Relaxed structures: amorphous SiO2/HfO2 with an oxide layer of 50% Al and 50% Be

Each slab has the added oxide between SiO2 below and HfO2 above. Learned potentials melted, quenched and relaxed it. DFT then relaxed only its middle, for up to 12 steps.

A slab (Al4Be4Hf24O106Si24), relaxed in r2SCAN:
162
Lattice="10.5 0 0 0 10.5 0 0 0 28" pbc="T T F"
O 8.038 7.598 5.319
O 9.515 9.741 5.342
O 1.297 8.131 5.404
O 1.614 5.299 5.522
O 1.598 0.231 5.569
O 8.597 4.931 5.705
O 2.584 2.646 5.818
O 6.602 9.758 5.798
Si 8.099 9.102 5.949
Si 0.568 9.525 5.902
Si 1.216 6.733 6.245
O 4.185 0.449 6.28
O 0.085 3.268 6.316
Si 1.607 3.85 6.326
Si 8.619 6.443 6.283
Si 2.69 1.112 6.401
O 10.165 6.702 6.685
Si 9.147 3.828 6.78
O 7.977 2.748 6.946
Si 5.559 10.349 6.938
O 0.426 9.484 7.528
O 2.138 6.81 7.58
O 8.351 9.051 7.561
O 6.371 1.012 7.685
O 7.773 6.522 7.656
O 2.039 4.202 7.845
O 2.243 1.185 7.971
O 9.152 0.88 8.146
Si 7.746 1.691 8.142
O 5.19 9.317 8.169
O 9.245 4.48 8.288
Si 9.56 9.828 8.316
Si 2.451 5.575 8.593
Si 8.066 5.465 8.836
O 4.051 5.562 8.838
O 6.657 4.666 8.915
Si 2.785 1.137 9.486
O 4.342 0.628 9.656
O 7.623 2.142 9.723
Si 5.267 4.934 9.729
Si 5.305 9.816 9.688
O 9.505 9.548 9.895
O 2.66 2.625 10.148
O 1.944 5.782 10.123
O 6.872 10.015 10.061
O 8.003 6.212 10.234
O 4.97 3.474 10.354
O 1.918 0.187 10.48
O 10.334 6.844 10.643
O 4.842 8.682 10.717
O 5.436 6.047 10.932
Si 8.238 9.777 10.888
Si 7.931 2.148 11.336
Si 3.801 2.877 11.315
Si 8.884 6.923 11.328
Si 1.021 6.056 11.433
Si 4.919 7.375 11.649
O 9.206 3.042 11.664
O 8.281 8.396 11.741
O 8.328 0.562 11.875
Si 2.154 0.628 12.053
O 3.628 1.414 12.14
O 3.389 7.257 12.146
O 0.9 4.685 12.242
O 6.671 2.525 12.271
O 3.671 3.955 12.479
O 1.009 1.609 12.573
Al 0.136 3.134 12.615
O 8.976 6.188 12.741
O 1.036 7.271 12.73
O 2.252 9.718 12.886
O 5.816 7.656 12.987
Si 2.404 8.121 13.115
Be 6.701 2.716 13.743
Al 3.826 3.667 14.151
Hf 9.559 7.314 14.219
O 9.525 9.351 14.327
O 10.425 3.419 14.414
O 8.04 2.205 14.518
Si 6.284 7.694 14.526
O 2.889 7.868 14.613
O 5.454 3.096 14.684
Hf 8.208 0.2 14.838
O 3.026 5.145 14.831
O 2.521 2.715 14.894
Be 3.613 6.565 14.893
O 7.696 7.021 14.851
O 6.475 9.347 14.929
Al 1.381 4.256 15.073
Be 9.15 3.155 15.239
O 0.218 5.975 15.153
O 5.141 6.797 15.38
Be 2.787 1.328 15.51
O 4.254 0.82 15.844
O 9.365 0.517 16.504
O 6.955 0.868 16.542
O 1.796 0.595 16.575
Hf 5.586 2.547 16.685
O 8.889 3.686 16.685
O 9.492 8 16.708
Hf 5.5 9.922 16.837
O 1.284 4.499 16.866
O 1.482 7.929 16.942
O 6.226 4.558 16.979
Hf 0.253 6.292 17.111
Hf 0.336 9.678 17.132
Al 5.637 6.282 17.172
O 6.417 7.946 17.151
O 3.851 3.147 17.361
O 3.981 6.182 17.875
O 3.949 9.329 17.89
O 5.003 1.083 18.14
Hf 2.998 0.922 18.225
Hf 7.891 4.446 18.167
Hf 8.159 0.751 18.266
Hf 2.646 4.341 18.28
O 9.197 6.064 18.338
Hf 8.106 7.903 18.276
Hf 2.857 7.804 18.365
O 9.437 9.662 18.637
O 7.176 2.58 18.691
O 6.893 9.761 18.697
O 1.541 6.144 18.826
O 6.751 6.19 18.788
O 1.623 9.74 18.801
O 1.806 2.566 18.85
O 2.829 0.891 20.432
O 8.079 0.891 20.436
O 2.826 4.391 20.434
O 8.079 4.391 20.438
O 2.829 7.891 20.431
O 8.081 7.89 20.437
O 0.3 0.891 20.625
O 5.551 0.891 20.629
O 0.299 4.392 20.629
O 5.549 4.389 20.628
O 0.3 7.891 20.628
O 5.553 7.89 20.628
Hf 1.415 2.642 20.915
Hf 6.666 2.641 20.921
Hf 1.414 6.142 20.915
Hf 6.666 6.139 20.919
Hf 1.416 9.641 20.913
Hf 6.667 9.64 20.918
Hf 4.079 0.889 22.018
Hf 9.332 0.889 22.019
Hf 4.078 4.388 22.019
Hf 9.329 4.39 22.022
Hf 4.079 7.889 22.015
Hf 9.33 7.891 22.021
O 2.784 2.642 22.39
O 5.226 2.64 22.445
O 8.035 2.643 22.396
O 10.477 2.639 22.442
O 2.783 6.145 22.389
O 5.224 6.138 22.441
O 8.034 6.142 22.395
O 10.476 6.141 22.443
O 2.784 9.644 22.388
O 5.226 9.639 22.441
O 8.035 9.643 22.394
O 10.477 9.641 22.441

A slab (Al4Be4Hf24O106Si24), relaxed in r2SCAN:
162
Lattice="10.5 0 0 0 10.5 0 0 0 28" pbc="T T F"
O 3.55 8.438 5.199
O 6.117 7.909 5.261
O 8.722 7.001 5.432
O 0.806 8.001 5.393
O 2.307 5.9 5.64
Si 2.321 7.546 5.821
O 5.354 0.035 5.858
O 6.654 5.325 5.901
Si 4.986 8.916 5.886
Si 7.18 6.887 5.991
O 6.625 2.439 6.263
Si 10.06 7.42 6.298
O 7.717 10.283 6.727
Si 6.469 0.862 6.783
O 0.992 3.598 6.834
Si 6.401 3.985 6.844
Si 1.484 5.181 6.889
O 0.138 6.085 7.058
O 9.618 8.591 7.349
O 4.889 4.062 7.413
O 2.421 7.739 7.436
O 7.299 7.582 7.477
O 4.834 8.659 7.492
Si 8.091 9.01 7.714
O 7.447 4.266 8.043
O 2.571 5.163 8.114
Si 1.266 2.675 8.169
O 0.709 1.144 8.281
Si 3.432 8.661 8.286
O 2.777 10.134 8.279
O 6.251 1.048 8.408
O 2.889 2.609 8.36
Si 3.678 4.028 8.48
Si 1.504 0.055 9.153
O 7.887 9.609 9.19
O 0.645 3.37 9.536
Si 7.678 4.842 9.523
Si 6.667 0.067 9.709
O 6.391 5.728 9.813
O 3.398 8.2 9.81
O 0.417 9.509 9.757
O 8.982 5.739 9.9
O 4.172 4.388 9.986
O 5.579 9.473 10.234
O 2.253 0.665 10.443
O 7.568 3.571 10.499
O 7.087 1.033 10.945
Si 5.226 5.3 10.857
Si 4.585 8.346 10.893
Si 0.22 3.206 11.101
O 9.492 2.139 11.222
O 0.227 7.359 11.223
Si 10.384 8.959 11.179
O 4.833 6.806 11.263
Si 9.668 6.085 11.364
Si 7.906 2.338 11.463
O 10.439 4.679 11.726
O 8.908 9.158 11.733
Si 1.81 0.884 11.942
O 1.303 2.411 12.041
O 5.631 4.541 12.194
O 0.766 10.033 12.303
O 4.206 8.87 12.353
O 8.608 6.522 12.508
O 3.013 0.688 12.949
O 7.591 2.834 13.014
Al 8.223 8.182 13.056
Be 6.695 4.139 13.153
O 6.567 8.467 13.581
Si 4.949 8.346 13.719
O 9.617 1.023 14.006
Al 0.047 10.104 14.031
O 4.552 6.873 14.233
O 9.432 8.765 14.329
Si 3.176 0.173 14.468
O 6.802 5.032 14.512
O 4.19 9.455 14.697
Be 3.245 3.01 14.987
O 4.636 3.695 14.97
Al 5.071 5.411 14.995
O 1.598 10.389 14.996
Hf 8.537 2.152 15.063
O 9.097 4.105 15.127
O 3.782 1.478 15.206
O 6.641 1.278 15.255
O 1.913 3.612 15.264
Be 5.254 2.184 15.482
Si 8.09 5.295 15.507
O 8.247 6.909 15.741
Be 9.067 8.374 15.813
O 10.19 1.544 16.647
O 5.28 5.955 16.692
O 10.4 8.712 16.795
O 7.96 9.166 16.867
O 0.069 5.673 17.013
O 5.444 9.114 17.027
O 5.404 2.286 17.114
Hf 1.443 4.02 17.07
O 7.644 4.981 17.099
O 2.621 5.712 17.066
Hf 1.316 0.303 17.234
Hf 6.559 0.373 17.233
O 7.85 2.241 17.175
O 2.485 9.037 17.189
O 2.316 2.042 17.335
Hf 6.54 7.452 17.281
Hf 1.314 7.295 17.514
Al 6.686 3.546 17.834
Hf 9.328 1.956 18.529
O 10.39 3.678 18.522
Hf 4.068 5.632 18.534
Hf 3.908 2.143 18.593
Hf 9.257 5.44 18.568
Hf 9.243 9.012 18.555
Hf 3.995 9.124 18.569
O 5.125 0.405 18.695
O 10.471 0.157 18.758
O 5.237 3.992 18.773
O 7.888 7.257 18.84
O 5.198 7.354 18.822
O 7.876 0.268 18.926
O 2.654 0.29 19.031
O 2.687 3.923 18.953
O 10.41 7.289 18.96
O 7.928 3.744 19.138
O 2.662 7.312 19.066
O 3.807 2.061 20.689
O 9.056 2.058 20.688
O 3.808 5.55 20.688
O 9.056 5.555 20.687
O 3.81 9.051 20.683
O 9.062 9.053 20.687
O 1.277 2.054 20.878
O 6.527 2.055 20.881
O 1.278 5.553 20.878
O 6.528 5.553 20.884
O 1.282 9.054 20.886
O 6.533 9.052 20.876
Hf 2.394 0.305 21.168
Hf 7.645 0.305 21.164
Hf 2.397 3.804 21.17
Hf 7.646 3.804 21.17
Hf 2.397 7.302 21.166
Hf 7.649 7.303 21.169
Hf 5.059 2.054 22.274
Hf 10.308 2.054 22.272
Hf 5.059 5.552 22.275
Hf 10.31 5.553 22.273
Hf 5.062 9.051 22.267
Hf 10.309 9.053 22.275
O 3.762 0.306 22.639
O 9.01 0.307 22.64
O 3.763 3.811 22.648
O 9.014 3.811 22.645
O 3.766 7.304 22.638
O 9.016 7.306 22.645
O 0.953 0.305 22.697
O 6.204 0.301 22.689
O 0.957 3.801 22.696
O 6.207 3.8 22.699
O 0.959 7.301 22.695
O 6.209 7.305 22.696

A slab (Al4Be4Hf24O106Si24), relaxed in r2SCAN:
162
Lattice="10.5 0 0 0 10.5 0 0 0 28" pbc="T T F"
O 10.174 3.996 5.348
O 0.719 6.55 5.415
O 10.313 9.225 5.508
O 7.575 3.194 5.649
O 9.475 1.37 5.739
O 2.319 4.42 5.726
O 6.128 1.006 5.825
O 4.923 3.544 6
Si 0.816 5 5.98
Si 9.132 2.937 6.056
Si 0.765 8.012 6.119
O 2.261 8.677 6.179
Si 6.217 2.586 6.327
O 4.152 6.164 6.268
Si 10.264 0.127 6.392
O 5.412 8.695 6.402
Si 3.755 4.588 6.499
O 3.888 0.28 6.579
O 1.303 0.606 6.609
Si 5.433 10.312 6.72
Si 2.505 10.096 6.981
Si 4.936 7.294 7.145
O 0.504 5.069 7.578
O 6.242 6.45 7.592
O 9.269 3.171 7.66
O 0.287 7.834 7.663
O 9.679 10.195 7.855
O 6.409 2.52 7.952
O 8.171 8.088 8.013
O 3.454 4.271 8.063
O 6.099 10.469 8.203
Si 9.75 4.507 8.445
O 4.032 7.667 8.449
Si 9.619 8.668 8.413
O 8.523 5.543 8.572
Si 7.463 6.754 8.585
O 2.544 9.824 8.573
Si 6.594 1.3 9.013
Si 3.108 8.579 9.43
O 8.045 1.339 9.737
Si 3.502 4.23 9.699
O 10.194 4.172 9.952
O 1.886 7.735 9.969
O 9.681 8.587 10.018
O 6.967 7.036 10.067
O 5.54 1.196 10.22
O 3.459 2.729 10.305
O 2.164 5.002 10.342
O 4.715 4.977 10.48
O 4.059 9.108 10.656
O 10.355 0.481 10.848
Be 2.177 6.723 11.019
Si 8.852 1.119 11.112
Si 0.731 4.675 11.056
Si 4.587 1.971 11.245
Si 9.851 9.503 11.319
O 0.521 6.199 11.659
Si 7.04 6.903 11.66
O 5.62 3.036 11.907
O 3.367 6.92 11.931
O 8.387 10.18 11.915
Si 5.328 4.608 11.993
Si 4.295 8.199 11.981
O 8.927 2.364 12.082
O 6.724 5.399 12.121
O 8.558 7.144 12.15
O 5.883 7.895 12.194
O 0.732 3.654 12.263
O 3.946 1.131 12.434
O 0.11 8.663 12.46
Si 10.071 7.127 12.671
Si 10.002 3.013 13.142
O 4.49 4.841 13.329
O 3.933 9.082 13.347
Be 7.663 10.041 13.737
Al 4.573 0.229 13.752
O 9.141 4.159 13.84
O 6.275 0.499 14.066
O 0.26 1.963 14.09
O 10.273 6.683 14.178
O 7.502 8.626 14.316
O 2.563 6.732 14.449
O 8.688 0.422 14.599
Al 3.608 5.317 14.679
O 2.174 4.302 15.074
Hf 3.072 8.514 15.195
Al 8.382 4.554 15.345
O 3.824 0.1 15.389
O 6.95 3.458 15.538
Hf 10.433 0.736 15.596
Hf 0.903 5.917 15.569
O 1.216 9.468 15.56
Hf 7.24 1.309 15.72
O 4.837 8.015 15.859
Hf 6.78 8.033 15.953
O 7.73 6.1 16.068
O 9.979 4.45 16.285
O 4.364 5.348 16.34
Al 2.305 3.357 16.529
O 9.041 1.943 16.6
O 1.498 1.785 16.721
O 3.929 2.698 16.814
O 2.184 7.217 16.844
O 7.017 10.022 16.795
O 10.241 6.765 17.022
O 9.667 9.777 16.973
Hf 3.287 0.785 17.181
Hf 5.626 3.897 17.193
Hf 0.655 8.569 17.45
O 1.736 4.657 17.64
O 6.587 2.068 17.666
Be 0.194 4.43 17.674
O 7.312 7.77 18.027
O 2.269 9.665 17.984
Hf 8.515 6.197 18.102
O 7.301 4.532 18.185
Hf 3.406 6.115 18.226
Hf 8.365 2.667 18.411
Hf 8.261 9.612 18.403
O 4.333 0.367 18.768
O 9.727 4.317 18.829
O 4.571 4.605 18.808
O 4.085 7.878 18.861
O 9.692 8.088 18.918
O 9.158 0.874 18.957
Be 3.497 9.43 18.985
O 3.106 2.609 20.506
O 8.357 2.611 20.511
O 3.097 6.095 20.509
O 8.347 6.095 20.511
O 3.104 9.599 20.508
O 8.357 9.599 20.509
O 0.38 2.601 20.701
O 5.631 2.604 20.703
O 0.374 6.097 20.705
O 5.623 6.103 20.71
O 0.381 9.595 20.697
O 5.627 9.6 20.704
Hf 9.767 0.848 20.991
Hf 4.516 0.853 20.992
Hf 9.757 4.348 20.996
Hf 4.51 4.351 20.996
Hf 9.762 7.846 20.993
Hf 4.51 7.85 20.996
Hf 1.848 2.6 22.089
Hf 7.099 2.603 22.093
Hf 1.843 6.095 22.093
Hf 7.094 6.1 22.096
Hf 1.847 9.596 22.088
Hf 7.097 9.6 22.09
O 0.699 0.846 22.516
O 3.138 0.852 22.457
O 5.95 0.852 22.519
O 8.39 0.852 22.457
O 0.693 4.347 22.522
O 3.134 4.349 22.467
O 5.943 4.351 22.525
O 8.384 4.351 22.472
O 0.696 7.849 22.521
O 3.135 7.848 22.464
O 8.387 7.848 22.462
O 5.946 7.855 22.526

A slab (Al4Be4Hf24O106Si24), relaxed in r2SCAN:
162
Lattice="10.5 0 0 0 10.5 0 0 0 28" pbc="T T F"
O 3.506 0.895 5.144
O 6.03 0.002 5.271
O 0.724 1.404 5.294
O 8.492 1.073 5.372
O 3.828 8.836 5.583
Si 4.524 10.298 5.807
Si 2.151 1.126 6.027
O 1.508 7.546 6.144
Si 7.138 0.727 6.217
Si 9.848 1.529 6.152
O 7.426 4.479 6.2
O 4.62 3.964 6.256
O 1.972 4.996 6.353
O 9.909 5.659 6.434
O 9.697 3.078 6.558
Si 2.565 8.672 6.627
O 1.912 10.171 6.749
O 6.497 2.115 6.787
Si 0.924 6.165 6.819
O 2.488 2.455 6.923
Si 6.124 3.7 6.859
Si 3.104 3.962 6.924
Si 8.919 4.444 6.906
O 4.598 0.019 7.445
O 7.571 10.186 7.4
O 9.974 0.565 7.465
O 3.237 8.404 8.102
Si 8.942 10.105 8.283
O 6.092 4.233 8.402
O 3.309 4.565 8.389
O 0.801 6.593 8.388
O 8.658 4.427 8.525
O 9.435 8.549 8.517
Si 4.135 9.627 8.73
O 7.123 6.696 9.061
Si 4.705 4.529 9.3
Si 10.331 7.5 9.427
O 5.359 8.729 9.394
Si 8.148 5.524 9.595
O 3.348 0.03 9.78
O 8.946 0.128 9.822
Si 5.911 7.301 9.946
O 4.785 6.063 9.992
O 9.426 6.339 10.131
O 6.646 1.386 10.267
O 4.631 3.271 10.331
Be 7.67 0.399 10.677
O 0.125 8.526 10.661
O 7.408 4.755 10.794
Be 9.465 9.503 10.883
Si 5.529 2.129 11.14
Si 3.346 0.056 11.425
O 6.402 7.599 11.474
O 1.786 6.049 11.664
O 8.016 9.702 11.727
O 4.659 0.94 11.809
O 3.508 9.008 11.897
O 2.109 0.884 12.03
O 8.883 2.999 12.038
O 1.024 3.321 12.115
Si 7.549 3.915 12.164
Be 2.301 2.39 12.345
O 6.271 2.946 12.333
Hf 3.29 7.033 12.282
Si 7.149 8.581 12.57
Si 10.19 2.762 12.936
Al 1.026 5.064 12.917
O 4.668 5.736 12.932
O 3.45 2.989 13.163
O 7.594 4.907 13.413
O 8.287 7.703 13.365
O 10.229 1.32 13.585
Be 3.797 4.48 13.604
O 5.989 9.111 13.557
O 0.301 6.519 13.9
O 10.317 3.966 14.064
O 2.385 5.118 14.096
O 10.494 9.077 14.072
O 2.961 7.676 14.166
Si 9.698 7.702 14.209
Hf 6.066 5.532 14.48
O 3.095 0.113 14.674
Hf 1.012 0.204 14.681
Hf 4.341 9.037 14.747
O 4.865 4.103 14.837
Hf 3.774 2.291 15.106
O 1.722 2.197 15.191
Al 1.7 6.416 15.159
O 5.343 7.223 15.434
O 5.449 1.228 15.534
Al 0.691 3.548 15.563
O 9.259 7.299 15.739
O 7.255 5.456 16.257
O 1.123 5.046 16.369
O 1.633 7.675 16.388
O 0.402 10.415 16.508
O 7.441 0.019 16.766
Si 8.313 6.597 16.809
O 4.21 9.117 16.82
Si 6.347 1.209 16.854
O 10.216 2.993 16.892
O 3.78 3.169 16.904
O 7.325 2.55 17.183
Hf 5.307 7.395 17.437
O 7.355 7.793 17.404
Al 8.994 2.126 17.724
O 3.462 6.399 17.79
Si 2.041 7.241 17.863
O 8.937 5.714 18.021
O 5.477 0.832 18.188
Hf 3.895 4.351 18.422
Hf 7.199 4.371 18.422
Hf 0.322 4.566 18.355
O 5.708 5.7 18.421
Hf 0.459 10.111 18.436
Hf 7.645 9.574 18.51
O 2.171 0.644 18.589
O 9.2 0.666 18.612
Hf 3.869 10.21 18.56
O 1.026 6.341 18.662
O 2.203 8.594 18.821
O 5.581 3.336 19.046
O 9.034 3.383 19.017
O 2.058 3.669 18.974
O 5.605 8.736 18.993
O 9.335 8.674 18.95
O 0.379 4.59 20.63
O 3.864 4.591 20.63
O 7.368 4.59 20.625
O 0.377 9.841 20.633
O 3.872 9.839 20.637
O 7.376 9.84 20.639
O 0.378 2.064 20.832
O 3.875 2.063 20.83
O 7.38 2.065 20.827
O 0.372 7.316 20.825
O 3.871 7.315 20.831
O 7.373 7.314 20.822
Hf 2.126 3.181 21.118
Hf 5.625 3.18 21.111
Hf 9.129 3.179 21.114
Hf 2.122 8.432 21.118
Hf 5.623 8.432 21.121
Hf 9.124 8.432 21.117
Hf 0.378 0.593 22.221
Hf 3.877 0.595 22.221
Hf 7.378 0.597 22.221
Hf 0.372 5.846 22.215
Hf 3.869 5.842 22.215
Hf 7.371 5.844 22.21
O 2.128 1.744 22.648
O 5.629 1.744 22.641
O 9.127 1.744 22.648
O 2.122 4.552 22.592
O 5.619 4.551 22.58
O 9.122 4.554 22.581
O 2.118 6.994 22.645
O 5.623 6.991 22.643
O 9.119 6.994 22.642
O 2.124 9.801 22.593
O 5.626 9.802 22.594
O 9.131 9.801 22.591

A slab (Al4Be4Hf24O106Si24), relaxed in r2SCAN:
162
Lattice="10.5 0 0 0 10.5 0 0 0 28" pbc="T T F"
O 4.682 3.587 5.238
O 3.889 1.062 5.322
O 5.248 6.187 5.316
O 7.399 4.626 5.35
O 4.439 8.883 5.412
O 2.062 2.992 5.675
Si 5.783 4.693 5.733
O 0.279 1.008 5.755
O 9.86 3.636 5.926
Si 3.622 2.554 5.961
O 8.658 9.953 6.011
O 9.553 6.292 6.084
Si 5.192 7.603 6.11
Si 4.602 10.347 6.12
Si 0.587 2.57 6.247
O 6.201 0.14 6.287
Si 8.778 4.847 6.25
O 6.732 8.081 6.387
O 0.325 8.695 6.522
Si 10.162 10.208 6.552
Si 7.301 9.563 6.79
Si 10.303 7.266 7.176
O 5.727 4.439 7.326
O 4.367 7.405 7.481
O 3.867 2.398 7.581
O 4.069 10.345 7.665
O 8.222 4.952 7.797
O 1.017 6.368 7.792
O 0.714 2.523 7.862
O 10.142 0.188 8.106
O 9.318 7.638 8.42
O 7.586 9.566 8.392
Si 6.739 4.906 8.483
Si 4.22 1.172 8.607
Si 10.347 1.604 8.873
O 8.789 2.084 8.941
Si 4.479 6.776 8.954
O 5.947 6.107 9.145
O 3.234 5.821 9.188
O 5.661 1.106 9.319
Si 1.608 5.981 9.258
Si 8.501 8.645 9.371
O 6.691 3.67 9.523
O 1.094 4.489 9.591
O 3.161 1.076 9.87
Si 7.909 2.789 10.087
O 4.646 7.917 10.137
O 7.405 7.822 10.207
O 0.493 2.016 10.337
O 1.238 7.025 10.388
O 9.385 9.379 10.509
Si 1.128 3.476 10.825
O 8.82 3.899 10.787
Si 5.978 0.868 10.903
Si 6.03 8.206 10.954
O 7.363 1.665 11.135
O 2.652 3.176 11.343
O 6.039 9.801 11.312
Si 3.237 1.65 11.413
O 4.824 1.603 11.784
Be 1.315 7.532 11.765
O 0.429 4.255 12.089
Si 9.591 9.284 12.146
Si 9.297 4.291 12.266
O 6.163 7.214 12.258
O 0.483 8.551 12.492
O 8.616 5.739 12.574
O 9.477 0.257 12.723
O 2.464 0.975 12.668
O 8.422 8.37 12.849
O 2.358 7.041 12.938
Si 7.637 6.986 13.011
O 8.953 3.131 13.287
Al 9.226 1.536 13.809
Al 3.399 5.88 13.79
O 4.662 4.68 14.005
Si 2.042 7.849 14.385
Be 3.485 3.67 14.478
O 2.256 4.654 14.454
O 7.152 6.628 14.507
Hf 2.136 0.848 14.629
O 2.123 9.395 14.594
O 0.246 1.334 14.902
O 3.512 7.199 15.023
O 3.546 2.315 15.099
O 8.252 1.132 15.257
Hf 6.253 5.076 15.254
O 0.877 7.052 15.268
O 7.68 3.834 15.424
Al 1.215 5.281 15.744
Be 9.651 0.716 15.943
O 9.883 9.772 16.64
Hf 7.437 2.382 16.706
O 5.53 3.606 16.744
O 10.412 4.607 16.681
O 2.615 0.589 16.759
O 2.488 5.728 16.938
O 5.662 6.192 16.878
O 5.797 1.064 16.971
Hf 3.977 2.235 17.218
Hf 3.893 7.279 17.191
O 9.481 1.77 17.274
O 2.074 3.073 17.343
O 9.015 6.958 17.305
Hf 0.237 7.983 17.252
O 2.217 8.416 17.298
Al 0.47 2.57 17.842
Be 7.84 7.572 18.105
O 4.483 8.984 18.13
O 7.673 3.935 18.22
O 7.612 9.092 18.31
Hf 9.367 5.177 18.4
Hf 5.805 4.891 18.504
Hf 2.365 10.104 18.464
Hf 5.939 10.308 18.529
Hf 9.336 10.498 18.515
Hf 2.227 4.721 18.644
O 4.081 3.732 18.749
O 0.731 1.111 18.907
O 0.596 6.405 18.871
O 0.389 9.142 18.875
O 4.027 0.975 18.951
O 7.575 1.109 18.958
O 4.027 6.301 18.96
O 7.405 6.395 19.025
O 0.351 3.823 19.062
O 2.3 5.202 20.628
O 5.799 5.202 20.628
O 9.294 5.204 20.631
O 2.31 10.453 20.625
O 5.811 10.452 20.629
O 9.306 10.454 20.625
O 2.303 2.482 20.818
O 5.804 2.48 20.825
O 9.303 2.484 20.822
O 2.304 7.731 20.823
O 5.806 7.731 20.825
O 9.305 7.732 20.823
Hf 0.553 1.369 21.104
Hf 4.053 1.368 21.108
Hf 7.554 1.367 21.111
Hf 0.553 6.618 21.111
Hf 4.054 6.618 21.109
Hf 7.553 6.617 21.113
Hf 2.3 3.953 22.212
Hf 5.8 3.955 22.214
Hf 9.3 3.954 22.215
Hf 2.307 9.206 22.21
Hf 5.808 9.205 22.215
Hf 9.307 9.205 22.212
O 0.556 0.001 22.578
O 4.058 0.003 22.586
O 7.559 0.001 22.588
O 0.552 2.806 22.635
O 4.048 2.81 22.634
O 7.552 2.807 22.639
O 0.546 5.249 22.585
O 7.544 5.249 22.589
O 4.049 5.253 22.586
O 0.557 8.059 22.639
O 4.056 8.061 22.634
O 7.558 8.057 22.64

A slab (Al4Be4Hf24O106Si24), relaxed in r2SCAN:
162
Lattice="10.5 0 0 0 10.5 0 0 0 28" pbc="T T F"
O 6.337 0.711 5.332
O 6.951 3.549 5.263
O 4.456 2.57 5.633
O 8.089 6.135 5.588
O 9.718 8.455 5.645
Si 6.037 2.273 5.774
O 7.079 8.586 5.814
O 1.895 8.942 5.797
O 0.237 0.528 5.939
Si 7.242 4.876 6.235
Si 8.378 7.651 6.18
Si 0.393 9.435 6.238
O 2.039 2.406 6.27
O 3.613 6.975 6.324
O 4.548 9.423 6.304
Si 6.135 9.835 6.254
O 5.799 5.492 6.628
Si 3.227 8.515 6.652
Si 0.662 1.818 6.846
O 9.952 2.892 6.76
Si 3.451 2.865 6.889
O 3.433 4.455 7.171
Si 4.321 5.8 7.194
O 6.229 2.314 7.372
O 8.01 4.345 7.579
O 8.595 7.397 7.768
O 6.647 10.227 7.751
O 0.296 9.447 7.851
Si 8.977 3.139 8.043
O 2.76 8.645 8.226
O 3.767 2.085 8.306
Si 6.831 1.205 8.372
O 0.946 1.65 8.456
O 8.358 1.677 8.474
O 4.397 6.359 8.691
Si 1.286 8.733 8.913
O 0.512 7.299 9.09
Si 9.37 7.46 9.208
O 9.828 3.512 9.367
O 5.932 1.217 9.684
Si 0.729 2.725 9.655
Si 4.356 1.659 9.763
O 1.792 3.908 9.886
O 9.143 8.883 10.072
O 8.783 6.308 10.209
Si 4.133 6.778 10.215
O 1.514 9.32 10.372
O 3.583 0.592 10.634
O 4.188 8.302 10.662
O 4.533 2.97 10.759
O 2.772 6.136 10.787
O 5.356 5.976 10.93
O 0.778 1.815 10.977
Si 1.833 4.907 11.194
Al 3.057 9.522 11.179
O 0.391 5.545 11.541
Si 9.407 6.078 11.708
Si 9.287 9.137 11.672
Si 5.163 2.724 12.196
Si 0.04 1.378 12.298
O 7.87 9.646 12.341
O 10.311 10.264 12.296
O 9.453 7.633 12.355
O 6.432 1.766 12.507
O 9.178 2.189 12.469
O 2.263 4.094 12.482
Si 5.656 5.886 12.467
O 5.993 4.182 12.612
O 8.62 4.981 12.638
O 6.784 6.871 12.925
O 2.902 9.457 12.975
Be 6.936 0.309 13.222
O 4.104 2.603 13.422
Hf 7.862 3.303 13.358
Be 2.396 3.064 13.538
Al 7.34 8.374 13.486
O 0.994 1.849 13.613
O 4.485 5.91 13.592
O 6.112 9.588 13.968
O 7.734 1.034 14.425
Si 2.764 9.205 14.514
Hf 4.586 4.277 14.619
O 8.245 7.993 14.94
O 2.637 3.622 15.069
O 6.526 3.832 15.123
O 2.6 7.71 15.102
Al 0.699 1.228 15.207
O 1.658 10.279 15.238
O 8.899 3.154 15.291
Be 5.49 9.476 15.307
O 3.991 9.825 15.551
Si 8.326 1.634 15.73
O 9.735 0.954 16.234
O 4.231 5.021 16.502
O 6.169 8.856 16.596
O 1.452 1.946 16.714
Hf 7.79 7.49 16.672
O 4.103 1.994 16.794
Hf 7.807 4.182 16.808
O 6.605 5.818 16.784
Al 2.582 7.241 16.78
Hf 2.831 0.309 17.018
O 7.287 1.956 16.965
Hf 2.759 3.716 17.062
O 1.734 5.646 17.068
O 9.13 5.898 17.087
O 1.968 8.853 17.367
O 8.855 8.789 17.793
O 9.431 3.581 18.049
O 4.01 7.251 17.958
Hf 5.491 1.993 18.243
Hf 5.236 5.502 18.246
Hf 0.02 1.945 18.322
Hf 0.159 5.382 18.285
O 4.276 0.113 18.415
Hf 5.265 8.846 18.375
Hf 0.26 9.128 18.411
Be 8.209 10.1 18.426
O 4.188 3.697 18.627
O 6.678 3.847 18.601
O 6.774 0.052 18.81
O 1.483 0.361 18.76
O 9.443 0.363 18.838
O 1.37 3.66 18.757
O 0.765 7.232 18.888
O 6.549 7.288 18.851
O 0.199 2 20.452
O 5.448 2 20.458
O 0.199 5.501 20.453
O 5.448 5.5 20.459
O 0.2 8.999 20.454
O 5.449 8.999 20.458
O 2.726 1.995 20.654
O 7.974 1.995 20.654
O 2.726 5.495 20.652
O 7.975 5.496 20.653
O 2.728 8.995 20.65
O 7.977 8.994 20.654
Hf 1.615 0.245 20.937
Hf 6.864 0.244 20.943
Hf 1.614 3.745 20.937
Hf 6.863 3.745 20.942
Hf 1.614 7.245 20.936
Hf 6.863 7.245 20.942
Hf 4.199 1.994 22.043
Hf 9.452 1.995 22.038
Hf 4.198 5.494 22.042
Hf 9.451 5.495 22.039
Hf 4.199 8.994 22.041
Hf 9.452 8.993 22.04
O 0.246 0.249 22.41
O 5.495 0.247 22.415
O 0.246 3.746 22.409
O 5.495 3.747 22.416
O 0.247 7.248 22.411
O 5.495 7.248 22.416
O 3.054 0.245 22.465
O 8.306 0.245 22.466
O 3.054 3.746 22.465
O 8.306 3.745 22.465
O 3.053 7.245 22.464
O 8.306 7.244 22.467
